Relaxed surfaces of Na2S2Lu (P-3m1)

Miller indices refer to the conventional cell with roughly a = 3.9 Å, c = 19.2 Å. A slab's termination, or an adsorbate's site, needn't be the most stable one. Unless it was free, the lattice is the bulk crystal's, which may come from another functional.

A (0001) slab (2 Lu, 4 Na and 4 S atoms), relaxed in r2SCAN+rVV10 with the first 5 atoms held:
10
Lattice="3.8532 0 0 -1.9266 3.3369 0 0 0 31.6284" pbc="T T F"
S 1.927 1.112 12.412
Na 0 0 14.211
S 0 2.225 16.009
Lu 1.927 1.112 17.494
S 0 0 18.996
Na 1.927 1.112 7.665
S 0 0 9.413
Lu 0 2.225 10.935
Na 0 2.225 20.763
Na 0 0 23.789
